Relaxed point defects in TeSe4Mg5 (I-4)

Each is one defect in a periodic cell, named by the atoms that it adds and removes. Nearby atoms may have rearranged, and its site needn't be the most stable one. Unless it was free, the lattice is the bulk crystal's, which may come from another functional.

One Se vacancy (Mg25Se19Te5, charge +2), relaxed in r2SCAN:
49
Lattice="0 9.5607 0 -9.5607 0 0 -4.7804 4.7804 15.1261" pbc="T T T"
Se -3.763 1.858 0.001
Se -5.711 7.759 0.016
Mg -3.759 6.833 1.383
Mg -1.955 0.971 1.625
Mg -7.549 8.539 1.631
Mg -5.321 2.51 1.83
Mg -10.063 5.015 1.94
Te -4.787 4.847 3.021
Se -2.9 8.611 3.026
Se -0.986 2.859 3.085
Se -8.613 6.691 3.07
Se -6.68 10.442 3.108
Mg -8.545 2.025 4.509
Mg -10.58 7.619 4.515
Mg -4.767 9.5 4.611
Mg -2.817 3.757 4.725
Mg -6.807 5.792 4.708
Se -11.436 5.728 6.04
Se -7.68 3.837 6.069
Se -5.727 7.655 6.077
Te -9.549 9.584 6.084
Se -3.867 11.422 6.065
Mg -5.807 2.773 7.485
Mg -3.761 6.774 7.461
Mg -9.571 4.769 7.55
Mg -7.542 8.549 7.669
Mg -11.579 10.57 7.653
Se -8.648 6.663 9.028
Se -10.471 2.865 9.05
Te -4.811 4.805 9.093
Se -2.92 8.615 9.056
Se -6.652 10.502 9.076
Mg -10.596 7.556 10.396
Mg -12.321 3.744 10.538
Mg -4.776 9.559 10.528
Mg -8.52 11.547 10.467
Mg -6.881 5.797 10.631
Se -11.355 5.661 12.003
Se -5.79 7.712 12.048
Se -3.872 11.476 12.047
Se -7.687 3.828 12.103
Te -9.554 9.496 12.108
Mg -13.558 6.266 12.969
Mg -11.345 11.058 13.325
Mg -5.791 12.377 13.506
Mg -9.518 4.812 13.603
Mg -7.533 8.552 13.744
Te -14.28 4.822 15.123
Se -6.648 10.536 15.106

One Se vacancy (Mg25Se19Te5, charge -2), relaxed in r2SCAN:
49
Lattice="0 9.5607 0 -9.5607 0 0 -4.7804 4.7804 15.1261" pbc="T T T"
Se -4.075 1.944 0.048
Se -1.658 5.657 0.06
Mg -3.709 6.688 1.335
Mg -2.134 1.061 1.541
Mg -6.447 2.985 1.481
Mg -7.546 8.506 1.527
Mg -9.11 4.428 1.623
Se -2.897 8.575 2.947
Te -4.777 4.767 3.005
Se -8.64 6.682 2.992
Se -6.593 10.367 3.013
Se -1.146 2.869 3.066
Mg -8.504 2.115 4.144
Mg -10.561 7.59 4.392
Mg -6.795 5.808 4.543
Mg -4.744 9.495 4.511
Mg -2.856 3.779 4.681
Se -7.696 3.835 5.987
Te -9.521 9.636 5.982
Se -11.441 5.764 6.055
Se -5.719 7.656 6.068
Se -3.849 11.394 6.083
Mg -5.829 2.772 7.431
Mg -9.544 4.786 7.528
Mg -3.761 6.805 7.5
Mg -7.57 8.563 7.64
Mg -11.527 10.564 7.663
Se -10.479 2.92 9.073
Te -4.797 4.774 9.075
Se -8.609 6.652 9.065
Se -2.884 8.628 9.117
Se -6.641 10.51 9.068
Mg -8.496 11.608 10.516
Mg -10.539 7.563 10.562
Mg -12.32 3.783 10.711
Mg -6.79 5.808 10.743
Mg -4.784 9.57 10.666
Se -11.419 5.715 12.106
Se -5.746 7.686 12.125
Te -9.461 9.59 12.082
Se -3.836 11.483 12.096
Se -7.663 3.849 12.179
Mg -13.058 7.31 13.566
Mg -5.708 12.395 13.612
Mg -9.625 4.73 13.687
Mg -11.768 10.075 13.682
Mg -7.547 8.532 13.795
Se -10.552 12.245 15.049
Te -14.279 5.02 15.088

One Se vacancy (Mg25Se19Te5, charge -1, atomic moments summing to 0.3 μB), relaxed in r2SCAN:
49
Lattice="0 9.5607 0 -9.5607 0 0 -4.7804 4.7804 15.1261" pbc="T T T"
Se -4.029 1.931 0.043
Se -1.696 5.674 0.048
Mg -6.253 2.951 1.333
Mg -3.728 6.712 1.351
Mg -9.181 4.549 1.469
Mg -2.092 1.056 1.561
Mg -7.556 8.533 1.552
Se -0.994 2.894 3.013
Te -4.795 4.75 2.985
Se -8.612 6.652 2.981
Se -2.915 8.594 2.959
Se -6.654 10.476 2.99
Mg -8.553 2.001 4.351
Mg -10.577 7.542 4.374
Mg -4.779 9.551 4.492
Mg -2.799 3.764 4.614
Mg -6.78 5.808 4.585
Se -7.694 3.832 6.011
Se -11.442 5.732 6.034
Se -5.719 7.685 6.046
Te -9.564 9.553 6.027
Se -3.837 11.422 6.048
Mg -5.807 2.778 7.444
Mg -9.554 4.782 7.548
Mg -3.759 6.797 7.473
Mg -7.556 8.547 7.663
Mg -11.559 10.574 7.673
Se -10.496 2.915 9.088
Te -4.783 4.778 9.086
Se -8.598 6.644 9.085
Se -2.898 8.619 9.103
Se -6.655 10.515 9.077
Mg -10.549 7.553 10.532
Mg -8.528 11.59 10.526
Mg -4.788 9.575 10.637
Mg -12.325 3.779 10.737
Mg -6.771 5.804 10.751
Se -11.436 5.74 12.13
Se -5.723 7.702 12.142
Te -9.52 9.571 12.114
Se -13.385 11.448 12.125
Se -7.674 13.402 12.168
Mg -13.117 7.211 13.594
Mg -5.73 12.384 13.582
Mg -9.617 4.736 13.669
Mg -7.553 8.54 13.774
Mg -11.734 10.183 13.759
Te -14.291 4.981 15.086
Se -10.558 12.286 15.073

One Te vacancy (Mg25Se20Te4, charge -2), relaxed in r2SCAN:
49
Lattice="0 9.5607 0 -9.5607 0 0 -4.7804 4.7804 15.1261" pbc="T T T"
Mg -1.86 0.507 1.11
Mg -7.74 9.042 1.051
Mg -5.853 2.718 1.368
Mg -3.7 6.853 1.366
Mg -9.565 4.773 1.513
Se -0.954 2.728 2.85
Se -8.627 6.825 2.842
Te -4.786 4.786 2.968
Se -2.911 8.616 3.088
Se -6.689 10.501 3.051
Mg -8.592 2.006 4.384
Mg -10.545 7.547 4.385
Mg -2.745 3.684 4.483
Mg -6.838 5.875 4.478
Mg -4.809 9.561 4.518
Se -7.706 3.879 5.984
Se -11.422 5.674 5.989
Se -5.743 7.669 6.04
Se -3.834 11.443 6.041
Te -9.558 9.553 6.09
Mg -5.815 2.787 7.429
Mg -3.748 6.782 7.423
Mg -9.559 4.78 7.563
Mg -7.526 8.55 7.694
Mg -11.59 10.572 7.684
Te -4.772 4.782 9.05
Se -10.501 2.895 9.093
Se -8.6 6.659 9.093
Se -2.953 8.626 9.111
Se -6.598 10.498 9.116
Mg -10.593 7.547 10.508
Mg -8.503 11.581 10.527
Mg -12.353 3.737 10.747
Mg -6.749 5.816 10.75
Mg -4.773 9.563 10.815
Se -7.654 3.85 12.098
Se -11.419 5.703 12.071
Te -9.552 9.558 12.104
Se -5.585 7.542 12.275
Se -3.956 11.575 12.279
Mg -9.548 4.774 13.628
Mg -7.502 8.504 13.733
Mg -11.604 10.605 13.733
Mg -13.169 6.327 14.008
Mg -5.922 12.803 14.073
Se -8.627 6.668 15.12
Se -12.48 8.638 15.12
Se -6.64 10.474 15.121
Se -10.492 12.45 15.117

One Te vacancy (Mg25Se20Te4, charge -1, atomic moments summing to 0.3 μB), relaxed in r2SCAN:
49
Lattice="0 9.5607 0 -9.5607 0 0 -4.7804 4.7804 15.1261" pbc="T T T"
Se -7.695 3.791 0.006
Se -1.865 5.768 0.008
Mg -1.764 0.669 1.206
Mg -7.818 8.887 1.179
Mg -5.782 2.735 1.383
Mg -3.781 6.823 1.384
Mg -9.562 4.778 1.503
Se -0.943 2.752 2.857
Se -8.624 6.806 2.852
Te -4.786 4.781 2.996
Se -2.881 8.632 2.993
Se -6.699 10.484 2.978
Mg -8.564 2.006 4.38
Mg -10.563 7.55 4.38
Mg -2.738 3.687 4.518
Mg -6.834 5.871 4.517
Mg -4.793 9.559 4.465
Se -7.7 3.871 5.988
Se -11.421 5.684 5.99
Se -5.731 7.689 6.025
Se -3.836 11.424 6.024
Te -9.561 9.557 6.063
Mg -5.807 2.778 7.432
Mg -3.753 6.783 7.43
Mg -9.559 4.779 7.565
Mg -7.537 8.55 7.685
Mg -11.582 10.57 7.682
Se -10.494 2.896 9.106
Te -4.776 4.779 9.06
Se -8.615 6.659 9.106
Se -2.947 8.623 9.115
Se -6.609 10.497 9.118
Mg -10.61 7.541 10.53
Mg -8.498 11.58 10.54
Mg -12.349 3.739 10.74
Mg -6.762 5.815 10.743
Mg -4.777 9.561 10.775
Se -7.635 3.853 12.144
Se -11.463 5.703 12.127
Te -9.555 9.556 12.119
Se -5.612 7.567 12.269
Se -3.94 11.553 12.272
Mg -9.555 4.777 13.614
Mg -7.507 8.551 13.74
Mg -11.605 10.566 13.738
Mg -13.308 6.386 13.911
Mg -5.788 12.741 13.94
Se -8.564 6.641 15.115
Se -10.556 12.479 15.114

One Mg vacancy (Mg24Se20Te5, charge -2), relaxed in r2SCAN:
49
Lattice="0 9.5607 0 -9.5607 0 0 -4.7804 4.7804 15.1261" pbc="T T T"
Se -3.825 1.878 -0.001
Se -7.682 3.832 0
Te -9.439 9.494 0.092
Mg -3.801 6.826 1.354
Mg -1.932 0.957 1.539
Mg -5.821 2.72 1.462
Mg -9.541 4.808 1.561
Se -0.96 2.88 3.017
Te -4.773 4.794 3.009
Se -8.643 6.647 3.011
Se -2.906 8.619 3.02
Se -6.679 10.512 3.019
Mg -8.495 1.998 4.372
Mg -10.546 7.515 4.36
Mg -4.844 9.592 4.442
Mg -6.852 5.824 4.547
Mg -2.78 3.759 4.597
Se -7.688 3.845 6.05
Se -5.733 7.687 6.035
Te -9.573 9.559 6.043
Se -3.831 11.428 6.047
Se -11.449 5.719 6.053
Mg -5.797 2.776 7.426
Mg -3.782 6.792 7.427
Mg -9.562 4.779 7.542
Mg -7.559 8.549 7.628
Mg -11.563 10.573 7.649
Se -10.504 2.905 9.085
Te -4.771 4.775 9.075
Se -8.614 6.657 9.073
Se -2.917 8.611 9.071
Se -6.645 10.504 9.068
Mg -10.585 7.548 10.5
Mg -8.533 11.562 10.506
Mg -4.777 9.565 10.619
Mg -12.328 3.763 10.732
Mg -6.784 5.799 10.705
Se -7.666 3.835 12.089
Se -11.435 5.735 12.104
Se -5.72 7.68 12.11
Te -9.568 9.557 12.1
Se -3.831 11.431 12.113
Mg -13.366 6.711 13.613
Mg -5.755 12.416 13.595
Mg -9.563 4.731 13.659
Mg -7.553 8.548 13.744
Mg -11.541 10.637 13.809
Se -6.646 10.503 15.118
Se -10.487 12.49 15.116

One Mg vacancy (Mg24Se20Te5, charge -1, atomic moments summing to 0.6 μB), relaxed in r2SCAN:
49
Lattice="0 9.5607 0 -9.5607 0 0 -4.7804 4.7804 15.1261" pbc="T T T"
Se -3.752 1.835 0.021
Se -7.663 3.851 0.02
Se -1.915 5.726 0.025
Te -9.416 9.496 0.119
Mg -5.782 2.732 1.446
Mg -3.887 6.844 1.356
Mg -9.562 4.817 1.554
Mg -1.96 0.976 1.698
Se -6.748 0.952 2.94
Se -8.683 6.721 2.941
Se -10.52 2.917 3.041
Te -4.797 4.803 3.007
Se -2.952 8.599 3.03
Mg -8.505 2.016 4.395
Mg -10.576 7.516 4.382
Mg -4.907 9.584 4.427
Mg -6.884 5.862 4.516
Mg -2.808 3.774 4.619
Se -7.688 3.873 6.025
Se -5.759 7.692 6.016
Te -9.583 9.563 6.032
Se -3.866 11.419 6.016
Se -11.449 5.718 6.057
Mg -5.809 2.78 7.425
Mg -3.794 6.801 7.414
Mg -9.558 4.777 7.55
Mg -7.572 8.551 7.634
Mg -11.582 10.58 7.636
Se -10.48 2.891 9.088
Te -4.766 4.777 9.067
Se -8.596 6.648 9.085
Se -2.915 8.61 9.064
Se -6.64 10.497 9.076
Mg -10.571 7.56 10.476
Mg -8.507 11.565 10.522
Mg -4.776 9.531 10.615
Mg -12.317 3.758 10.699
Mg -6.761 5.789 10.708
Se -11.387 5.718 12.091
Te -9.537 9.542 12.111
Se -13.368 11.412 12.097
Se -7.597 13.387 12.147
Se -5.675 7.634 12.168
Mg -9.531 4.726 13.648
Mg -13.219 6.77 13.579
Mg -5.72 12.277 13.581
Mg -7.533 8.531 13.751
Mg -11.523 10.616 13.767
Se -10.589 12.533 15.097

One interstitial Se atom (Mg25Se21Te5, charge -2), relaxed in r2SCAN:
51
Lattice="0 9.5607 0 -9.5607 0 0 -4.7804 4.7804 15.1261" pbc="T T T"
Mg -5.776 2.792 1.282
Mg -3.788 6.779 1.401
Mg -9.545 4.767 1.514
Mg -7.572 8.54 1.508
Mg -2.012 1.006 1.651
Se -6.654 0.953 2.683
Se -10.411 2.863 2.997
Te -4.749 4.727 2.96
Se -8.646 6.689 2.956
Se -3.008 8.626 2.986
Mg -10.703 7.492 4.372
Mg -8.485 1.891 4.562
Mg -2.658 3.764 4.601
Mg -6.793 5.794 4.571
Mg -4.864 9.62 4.657
Se -7.822 4.077 6.037
Se -11.437 5.693 6.043
Se -5.559 7.38 6.049
Se -6.748 10.463 5.997
Se -3.603 2.028 6.082
Te -9.921 9.362 6.086
Mg -5.86 2.727 7.361
Mg -3.69 6.712 7.519
Mg -7.481 8.644 7.512
Mg -9.573 4.885 7.596
Mg -11.596 10.602 7.753
Se -10.466 2.944 9.141
Te -4.786 4.711 9.115
Se -8.584 6.751 9.096
Se -2.939 8.599 9.173
Se -6.641 10.51 9.368
Mg -10.554 7.577 10.489
Mg -8.545 11.577 10.562
Mg -12.325 3.768 10.703
Mg -6.784 5.806 10.656
Mg -4.78 9.544 10.698
Se -7.705 3.881 12.12
Se -11.422 5.738 12.117
Se -5.714 7.636 12.146
Se -13.369 11.456 12.144
Te -9.568 9.549 12.151
Mg -13.323 6.751 13.531
Mg -5.825 12.326 13.469
Mg -9.556 4.803 13.632
Mg -7.521 8.551 13.708
Mg -11.569 10.576 13.711
Se -8.551 6.664 15.086
Se -12.492 8.635 15.07
Se -6.647 10.511 15.114
Se -10.493 12.443 15.069
Te -4.844 14.315 15.083

One interstitial Se atom (Mg25Se21Te5, charge -1, atomic moments summing to 0.6 μB), relaxed in r2SCAN:
51
Lattice="0 9.5607 0 -9.5607 0 0 -4.7804 4.7804 15.1261" pbc="T T T"
Mg -5.743 2.824 1.246
Mg -3.756 6.793 1.413
Mg -9.564 4.792 1.513
Mg -7.571 8.56 1.493
Mg -2.02 1.003 1.654
Se -6.635 0.991 2.685
Se -10.482 2.905 3.012
Te -4.755 4.745 2.966
Se -8.617 6.708 2.963
Se -2.993 8.629 3.036
Mg -8.429 2.095 4.38
Mg -10.647 7.495 4.367
Mg -2.762 3.727 4.648
Mg -6.758 5.846 4.562
Mg -4.974 9.547 4.591
Se -7.772 4.103 6.016
Se -11.423 5.687 6.029
Se -6.997 10.391 5.994
Se -5.535 7.416 6.089
Te -9.822 9.474 6.062
Se -3.799 11.456 6.069
Mg -5.978 2.69 7.423
Mg -3.666 6.672 7.541
Mg -9.559 4.874 7.581
Mg -7.361 8.555 7.682
Mg -11.643 10.629 7.751
Se -10.471 2.94 9.102
Te -4.79 4.673 9.095
Se -8.578 6.719 9.104
Se -2.894 8.587 9.133
Se -6.61 10.487 9.373
Mg -10.539 7.571 10.512
Mg -8.56 11.557 10.554
Mg -12.317 3.767 10.708
Mg -6.762 5.784 10.674
Mg -4.711 9.538 10.703
Se -7.702 3.857 12.102
Se -11.419 5.733 12.115
Se -5.692 7.638 12.123
Se -13.347 11.457 12.149
Te -9.565 9.547 12.158
Mg -13.317 6.755 13.534
Mg -5.816 12.325 13.465
Mg -9.545 4.792 13.622
Mg -7.498 8.549 13.697
Mg -11.557 10.582 13.739
Se -8.537 6.66 15.073
Se -12.501 8.638 15.09
Se -6.645 10.518 15.11
Se -10.474 12.454 15.096
Te -4.846 14.323 15.09

One interstitial Te atom (Mg25Se20Te6, charge -2), loosely relaxed in r2SCAN:
51
Lattice="0 9.5607 0 -9.5607 0 0 -4.7804 4.7804 15.1261" pbc="T T T"
Mg -5.832 2.732 1.245
Mg -3.729 6.838 1.237
Mg -9.559 4.781 1.498
Mg -2.015 1.011 1.6
Mg -7.542 8.557 1.599
Te -4.789 4.791 2.542
Se -6.668 0.981 2.942
Se -2.888 8.583 2.937
Se -0.99 2.916 2.965
Se -8.567 6.649 2.962
Mg -8.622 1.954 4.382
Mg -10.499 7.607 4.378
Mg -4.777 9.56 4.454
Mg -2.758 3.811 4.68
Mg -6.801 5.754 4.681
Se -5.891 8 6.035
Te -9.555 9.557 6.045
Se -3.66 11.116 6.033
Se -7.991 3.648 6.071
Te -4.783 4.771 6.05
Se -11.135 5.91 6.064
Mg -5.739 2.737 7.414
Mg -3.821 6.808 7.412
Mg -9.565 4.778 7.628
Mg -7.606 8.613 7.715
Mg -11.508 10.5 7.713
Se -2.912 8.569 9.13
Se -6.65 10.545 9.136
Se -10.541 2.892 9.154
Se -8.583 6.665 9.152
Te -4.776 4.771 9.554
Mg -10.568 7.543 10.492
Mg -8.552 11.584 10.493
Mg -4.777 9.56 10.596
Mg -6.834 5.825 10.848
Mg -12.281 3.733 10.858
Te -9.557 9.559 12.121
Se -11.384 5.768 12.155
Se -5.797 7.774 12.155
Se -13.325 11.344 12.163
Se -7.736 13.359 12.156
Mg -13.393 6.756 13.417
Mg -5.731 12.364 13.421
Mg -9.559 4.787 13.616
Mg -7.582 8.611 13.793
Mg -11.534 10.508 13.798
Te -4.781 4.781 15.094
Se -8.575 6.614 15.073
Se -12.561 8.544 15.057
Se -6.561 10.573 15.058
Se -10.547 12.516 15.066

One interstitial Te atom (Mg25Se20Te6, charge -1, atomic moments summing to 0.6 μB), loosely relaxed in r2SCAN:
51
Lattice="0 9.5607 0 -9.5607 0 0 -4.7804 4.7804 15.1261" pbc="T T T"
Mg -5.819 2.77 1.322
Mg -3.745 6.79 1.321
Mg -9.561 4.781 1.504
Mg -2.03 1.015 1.58
Mg -7.532 8.549 1.582
Te -4.781 4.778 2.801
Se -6.67 0.973 2.945
Se -2.889 8.587 2.941
Se -0.99 2.906 2.963
Se -8.568 6.654 2.963
Mg -8.626 1.938 4.354
Mg -10.494 7.622 4.352
Mg -4.779 9.559 4.423
Mg -2.638 3.747 4.786
Mg -6.921 5.811 4.787
Se -5.891 8.012 6.042
Te -9.556 9.557 6.044
Se -3.666 11.107 6.038
Se -8.002 3.652 6.055
Te -4.78 4.776 6.062
Se -11.119 5.907 6.053
Mg -5.806 2.62 7.309
Mg -3.753 6.936 7.31
Mg -9.561 4.78 7.657
Mg -7.621 8.619 7.736
Mg -11.495 10.5 7.733
Se -10.534 2.894 9.146
Se -8.587 6.666 9.146
Se -2.901 8.577 9.131
Se -6.658 10.544 9.135
Te -4.777 4.785 9.304
Mg -10.571 7.53 10.509
Mg -8.549 11.594 10.51
Mg -4.778 9.561 10.592
Mg -12.323 3.747 10.776
Mg -6.797 5.813 10.774
Se -11.419 5.733 12.139
Se -5.741 7.724 12.131
Te -9.557 9.559 12.108
Se -13.378 11.396 12.133
Se -7.699 13.389 12.139
Mg -13.347 6.779 13.483
Mg -5.773 12.341 13.484
Mg -9.559 4.781 13.616
Mg -7.559 8.569 13.733
Mg -11.558 10.552 13.734
Te -4.781 4.78 15.108
Se -8.611 6.648 15.086
Se -12.509 8.6 15.087
Se -6.614 10.521 15.088
Se -10.513 12.477 15.085

One interstitial Mg atom (Mg26Se20Te5, charge +1, atomic moments summing to 0.3 μB), relaxed in r2SCAN:
51
Lattice="0 9.5607 0 -9.5607 0 0 -4.7804 4.7804 15.1261" pbc="T T T"
Se -1.876 5.714 -0.001
Mg -5.797 2.795 1.22
Mg -3.73 6.837 1.338
Mg -9.548 4.786 1.48
Mg -7.574 8.533 1.499
Mg -2.025 1.001 1.607
Se -6.633 0.986 2.932
Se -10.471 2.892 2.982
Te -4.798 4.779 3.047
Se -8.637 6.702 2.964
Se -2.942 8.602 3.024
Mg -10.594 7.55 4.406
Mg -8.653 1.899 4.488
Mg -5.779 2.76 4.645
Mg -2.596 3.817 4.638
Mg -4.785 9.466 4.596
Mg -6.897 5.958 4.658
Se -3.708 1.916 6.015
Se -7.719 3.912 6.005
Se -11.449 5.777 6.055
Se -5.713 7.672 6.105
Te -9.587 9.484 6.079
Mg -3.769 6.764 7.515
Mg -5.852 2.629 7.566
Mg -9.595 4.886 7.6
Mg -7.545 8.557 7.691
Mg -11.477 10.582 7.742
Se -10.474 2.956 9.077
Te -4.805 4.724 9.057
Se -8.604 6.684 9.111
Se -2.907 8.626 9.075
Se -6.687 10.449 9.178
Mg -10.581 7.563 10.5
Mg -8.561 11.586 10.531
Mg -4.759 9.548 10.625
Mg -12.336 3.772 10.687
Mg -6.78 5.784 10.696
Se -7.681 3.841 12.112
Se -11.439 5.726 12.097
Se -5.716 7.671 12.092
Te -9.564 9.559 12.108
Se -3.833 11.451 12.095
Mg -13.331 6.778 13.488
Mg -5.797 12.328 13.495
Mg -9.559 4.786 13.588
Mg -7.535 8.546 13.68
Mg -11.569 10.589 13.676
Te -4.813 4.791 15.109
Se -8.583 6.654 15.096
Se -12.491 8.64 15.077
Se -10.492 12.455 15.108

Se in place of one Mg atom (Mg24Se21Te5, charge +2), loosely relaxed in r2SCAN:
50
Lattice="0 9.5607 0 -9.5607 0 0 -4.7804 4.7804 15.1261" pbc="T T T"
Se -3.757 1.84 0.009
Se -7.702 3.831 -0.001
Se -1.909 5.739 0.02
Te -9.514 9.544 0.045
Mg -5.738 2.832 1.295
Mg -9.609 4.741 1.456
Mg -3.788 6.746 1.454
Se -7.571 8.556 1.624
Mg -2.054 1.05 1.759
Se -6.672 1.03 3
Se -0.963 2.954 3.044
Te -4.827 4.748 3.03
Se -2.96 8.6 3.018
Se -8.689 6.647 3.054
Mg -8.639 2.06 4.513
Mg -10.683 7.615 4.523
Mg -4.767 9.528 4.602
Mg -2.803 3.784 4.683
Mg -6.743 5.799 4.709
Se -3.859 11.436 6.038
Se -7.695 3.856 6.053
Se -11.436 5.729 6.058
Se -5.737 7.695 6.072
Te -9.562 9.57 6.064
Mg -5.808 2.767 7.478
Mg -3.762 6.793 7.486
Mg -9.563 4.798 7.593
Mg -7.561 8.55 7.703
Mg -11.587 10.59 7.683
Se -10.493 2.907 9.078
Te -4.784 4.778 9.068
Se -8.608 6.661 9.1
Se -2.904 8.621 9.083
Se -6.66 10.507 9.092
Mg -10.563 7.587 10.47
Mg -8.536 11.584 10.482
Mg -12.33 3.768 10.648
Mg -4.794 9.53 10.571
Mg -6.773 5.793 10.677
Se -7.647 3.84 12.141
Se -11.412 5.725 12.077
Se -5.717 7.651 12.146
Te -9.535 9.582 12.135
Se -3.846 11.434 12.065
Mg -13.23 6.858 13.422
Mg -5.814 12.206 13.447
Mg -9.52 4.859 13.541
Mg -11.637 10.502 13.62
Mg -7.539 8.545 13.716
Se -10.524 12.448 15.031

Se in place of one Mg atom (Mg24Se21Te5, charge +4), relaxed in r2SCAN:
50
Lattice="0 9.5607 0 -9.5607 0 0 -4.7804 4.7804 15.1261" pbc="T T T"
Te -9.454 0.191 0.004
Se -5.738 7.782 0.038
Se -3.677 1.711 0.076
Se -1.779 5.709 0.117
Mg -5.589 2.717 1.35
Mg -3.86 6.865 1.438
Mg -7.564 8.638 1.577
Mg -1.921 0.928 1.677
Se -1.107 5.275 2.437
Se -6.595 0.985 2.945
Te -4.751 4.765 2.986
Se -2.872 8.584 3.042
Se -8.694 6.538 3.067
Se -10.482 2.93 3.24
Mg -8.245 2.1 4.484
Mg -4.787 9.554 4.503
Mg -10.676 7.598 4.605
Mg -6.66 5.652 4.785
Mg -2.951 3.754 4.893
Te -9.607 9.726 5.904
Se -5.833 7.725 5.963
Se -1.951 5.744 6.119
Se -3.943 11.355 6.114
Se -7.687 3.85 6.171
Mg -3.903 6.833 7.462
Mg -5.844 2.713 7.574
Mg -9.629 4.789 7.602
Mg -7.645 8.555 7.598
Mg -11.624 10.533 7.66
Se -10.563 12.411 9.039
Te -4.886 4.814 9.055
Se -8.664 6.693 9.05
Se -2.956 8.607 9.079
Se -6.788 10.429 9.125
Mg -8.494 11.832 10.308
Mg -10.697 7.391 10.38
Mg -12.435 3.725 10.541
Mg -4.849 9.531 10.546
Mg -6.864 5.807 10.688
Se -11.404 5.539 11.979
Se -3.965 11.469 12.012
Se -5.751 7.689 12.089
Se -7.721 13.356 12.158
Te -9.804 9.128 12.574
Mg -13.235 6.739 13.217
Mg -5.681 12.603 13.467
Mg -9.571 4.815 13.6
Mg -11.707 11.018 13.627
Mg -7.387 8.318 13.883
Se -11.648 8.562 14.368

Se in place of one Mg atom (Mg24Se21Te5, charge -2), relaxed in r2SCAN:
50
Lattice="0 9.5607 0 -9.5607 0 0 -4.7804 4.7804 15.1261" pbc="T T T"
Se -3.672 1.784 0.035
Se -8.9 4.464 0.002
Se -5.788 7.675 0.023
Mg -3.792 6.772 1.399
Mg -1.868 0.99 1.714
Mg -7.581 8.503 1.699
Mg -5.447 2.601 1.756
Se -0.978 2.891 3.086
Se -8.614 6.68 3.082
Se -2.926 8.593 3.059
Te -4.739 4.828 3.171
Se -6.652 10.445 3.179
Mg -8.63 2.037 4.436
Mg -10.536 7.531 4.41
Mg -6.863 5.852 4.641
Mg -4.758 9.507 4.617
Mg -2.7 3.726 4.682
Se -7.717 3.851 6.068
Se -11.45 5.753 6.092
Se -5.753 7.682 6.135
Te -9.611 9.569 6.097
Se -3.856 11.428 6.105
Mg -5.837 2.786 7.442
Mg -3.776 6.794 7.485
Mg -9.579 4.813 7.558
Mg -7.604 8.575 7.69
Mg -11.596 10.577 7.711
Se -10.543 2.949 9.059
Te -4.85 4.799 9.057
Se -8.683 6.688 9.086
Se -2.968 8.629 9.107
Se -6.705 10.55 9.071
Mg -10.629 7.588 10.541
Mg -8.588 11.621 10.49
Mg -4.852 9.596 10.614
Mg -12.375 3.82 10.661
Mg -6.858 5.814 10.681
Se -5.833 7.7 12.044
Se -3.908 11.524 12.017
Se -7.775 3.9 12.098
Se -11.539 5.748 12.084
Te -9.65 9.663 12.053
Mg -5.862 12.384 13.516
Mg -13.432 7.003 13.642
Mg -9.674 4.821 13.663
Mg -7.633 8.606 13.723
Mg -11.811 10.552 13.818
Se -11.478 8.151 14.895
Se -6.785 10.589 15.029
Te -14.285 4.798 15.123

Se in place of one Mg atom (Mg24Se21Te5, charge -4), loosely relaxed in r2SCAN:
50
Lattice="0 9.5607 0 -9.5607 0 0 -4.7804 4.7804 15.1261" pbc="T T T"
Se -3.848 1.729 0.006
Mg -5.758 2.794 1.31
Mg -3.884 6.953 1.347
Se -1.031 3.584 1.501
Mg -7.691 8.554 1.607
Mg -1.929 1.284 1.899
Se -6.699 0.969 2.977
Te -4.771 4.839 2.953
Se -8.624 6.708 3.033
Se -2.93 8.639 3.055
Mg -2.129 4.256 3.662
Mg -10.443 7.739 4.433
Se -10.939 2.052 4.523
Mg -6.812 5.837 4.546
Mg -4.839 9.596 4.541
Mg -8.462 1.875 4.631
Se -11.378 5.789 5.883
Se -5.643 7.601 6.029
Se -7.659 3.895 6.056
Se -4.268 11.376 6.188
Te -9.227 9.33 6.342
Mg -11.525 10.786 7.073
Mg -9.587 4.806 7.441
Mg -3.644 6.787 7.363
Mg -5.961 2.785 7.633
Mg -7.26 8.399 7.85
Se -10.514 2.889 8.922
Se -2.856 8.702 8.911
Te -4.77 4.874 9.076
Se -8.583 6.576 9.093
Se -6.623 10.471 9.257
Mg -10.584 7.63 10.385
Mg -8.635 11.512 10.495
Mg -12.29 3.766 10.578
Mg -4.631 9.561 10.622
Mg -6.749 5.931 10.757
Se -7.722 3.926 11.922
Se -11.423 5.724 11.976
Te -9.475 9.453 12.045
Se -13.301 11.497 12.064
Se -5.641 7.756 12.19
Mg -5.774 12.497 13.377
Mg -9.568 4.777 13.552
Mg -13.2 6.822 13.567
Mg -11.414 10.536 13.659
Mg -7.071 8.509 14.416
Se -7.182 10.993 14.659
Se -12.263 8.634 14.993
Te -4.841 4.85 15.105
Se -10.67 12.575 15.069

Se in place of one Mg atom (Mg24Se21Te5, charge -1, atomic moments summing to 0.6 μB), relaxed in r2SCAN:
50
Lattice="0 9.5607 0 -9.5607 0 0 -4.7804 4.7804 15.1261" pbc="T T T"
Se -3.759 1.826 0.031
Se -5.762 7.72 0.039
Te -9.562 9.543 0.02
Se -9.083 5.025 0.435
Mg -3.824 6.811 1.471
Mg -5.624 2.654 1.594
Mg -1.947 1.023 1.718
Mg -7.578 8.54 1.681
Se -0.983 2.889 3.075
Te -4.767 4.78 3.099
Se -8.598 6.684 3.07
Se -2.931 8.607 3.077
Se -6.668 10.477 3.13
Mg -8.642 2.02 4.436
Mg -10.578 7.495 4.422
Mg -6.831 5.789 4.647
Mg -4.789 9.531 4.607
Mg -2.726 3.695 4.666
Se -7.704 3.821 6.074
Se -11.444 5.705 6.081
Se -5.739 7.655 6.097
Te -9.587 9.521 6.063
Se -3.861 11.416 6.111
Mg -5.823 2.777 7.477
Mg -3.76 6.773 7.468
Mg -9.555 4.797 7.571
Mg -7.575 8.55 7.668
Mg -11.573 10.546 7.677
Se -10.495 2.894 9.045
Te -4.805 4.794 9.09
Se -8.632 6.682 9.099
Se -2.925 8.598 9.096
Se -6.675 10.503 9.084
Mg -10.574 7.603 10.531
Mg -8.555 11.574 10.498
Mg -12.312 3.765 10.632
Mg -4.8 9.561 10.591
Mg -6.796 5.848 10.7
Se -3.875 11.484 12.022
Se -7.718 3.893 12.061
Se -11.41 5.687 12.061
Se -5.738 7.717 12.149
Te -9.636 9.648 12.122
Mg -13.333 6.679 13.472
Mg -5.819 12.397 13.455
Mg -9.563 4.777 13.646
Mg -7.628 8.58 13.737
Mg -11.791 10.656 13.838
Se -11.954 8.307 14.888
Se -6.848 10.665 14.992
